Relaxed crystal structures

MgCdZnP2 (P3m1), relaxed in r2SCAN+rVV10:
{"group": "P3m1", "cell": {"a": 4.035, "c": 6.97}, "sites": [["Mg", "1a", 0, 0, 0], ["Zn", "1b", "1/3", "2/3", 0.7616], ["P", "1b", "1/3", "2/3", 0.1589], ["Cd", "1c", "2/3", "1/3", 0.3432], ["P", "1c", "2/3", "1/3", 0.7045]]}

MgCd2P2 (P3m1), relaxed in r2SCAN+rVV10:
{"group": "P3m1", "cell": {"a": 4.23, "c": 7.067}, "sites": [["Mg", "1a", 0, 0, 0], ["Cd", "1b", "1/3", "2/3", 0.7381], ["P", "1b", "1/3", "2/3", 0.1479], ["Cd", "1c", "2/3", "1/3", 0.3226], ["P", "1c", "2/3", "1/3", 0.6778]]}

MgCdZnAs2 (P3m1), relaxed in r2SCAN+rVV10:
{"group": "P3m1", "cell": {"a": 4.168, "c": 7.164}, "sites": [["Mg", "1a", 0, 0, 0], ["Zn", "1b", "1/3", "2/3", 0.7774], ["As", "1b", "1/3", "2/3", 0.1636], ["Cd", "1c", "2/3", "1/3", 0.3448], ["As", "1c", "2/3", "1/3", 0.707]]}

MgCdZnAsP (P3m1), relaxed in r2SCAN+rVV10:
{"group": "P3m1", "cell": {"a": 4.088, "c": 7.095}, "sites": [["Mg", "1a", 0, 0, 0], ["Zn", "1b", "1/3", "2/3", 0.7604], ["As", "1b", "1/3", "2/3", 0.1662], ["Cd", "1c", "2/3", "1/3", 0.3545], ["P", "1c", "2/3", "1/3", 0.7102]]}

SrMgZnP2 (P3m1), relaxed in r2SCAN+rVV10:
{"group": "P3m1", "cell": {"a": 4.175, "c": 7.145}, "sites": [["Sr", "1a", 0, 0, 0], ["Zn", "1b", "1/3", "2/3", 0.6297], ["P", "1b", "1/3", "2/3", 0.2729], ["Mg", "1c", "2/3", "1/3", 0.3794], ["P", "1c", "2/3", "1/3", 0.7352]]}

BaMgZnP2 (P3m1), relaxed in r2SCAN+rVV10:
{"group": "P3m1", "cell": {"a": 4.24, "c": 7.485}, "sites": [["Ba", "1a", 0, 0, 0], ["Zn", "1b", "1/3", "2/3", 0.6259], ["P", "1b", "1/3", "2/3", 0.2884], ["Mg", "1c", "2/3", "1/3", 0.3865], ["P", "1c", "2/3", "1/3", 0.7264]]}

BaSrMg2Zn2P4 (P-3m1), relaxed in r2SCAN+rVV10:
{"group": "P-3m1", "cell": {"a": 4.205, "c": 14.638}, "sites": [["Ba", "1a", 0, 0, 0], ["Sr", "1b", 0, 0, 0.5], ["P", "2d", "1/3", "2/3", 0.1429], ["Zn", "2d", "1/3", "2/3", 0.8068], ["Mg", "2d", "1/3", "2/3", 0.3161], ["P", "2d", "1/3", "2/3", 0.632]]}

BaSrMg2Zn2P4 (P21/m), relaxed in r2SCAN+rVV10:
{"group": "P2_1/m", "cell": {"a": 9.936, "b": 4.112, "c": 10.686, "beta": 89.81}, "sites": [["Ba", "2e", 0.2399, 0.25, 0.3219], ["Sr", "2e", 0.7425, 0.25, 0.1787], ["Zn", "2e", 0.0514, 0.25, 0.6111], ["Zn", "2e", 0.5485, 0.25, 0.8919], ["Mg", "2e", 0.0951, 0.25, 0.0499], ["Mg", "2e", 0.5964, 0.25, 0.4484], ["P", "2e", 0.4858, 0.25, 0.6708], ["P", "2e", 0.9937, 0.25, 0.8309], ["P", "2e", 0.3475, 0.25, 0.0328], ["P", "2e", 0.85, 0.25, 0.4609]]}

BaSrMg2Zn2P4 (P21/m), relaxed in r2SCAN+rVV10:
{"group": "P2_1/m", "cell": {"a": 7.297, "b": 4.203, "c": 14.652, "beta": 90.32}, "sites": [["Ba", "2e", 0.748, 0.25, -0.001], ["Sr", "2e", 0.7531, 0.25, 0.5012], ["P", "2e", 0.0932, 0.25, 0.1466], ["Zn", "2e", 0.4167, 0.25, 0.1925], ["Zn", "2e", 0.0837, 0.25, 0.3208], ["P", "2e", 0.4076, 0.25, 0.3674], ["P", "2e", 0.5798, 0.75, 0.1431], ["Mg", "2e", 0.923, 0.75, 0.1969], ["Mg", "2e", 0.5771, 0.75, 0.3168], ["P", "2e", 0.9198, 0.75, 0.3705]]}
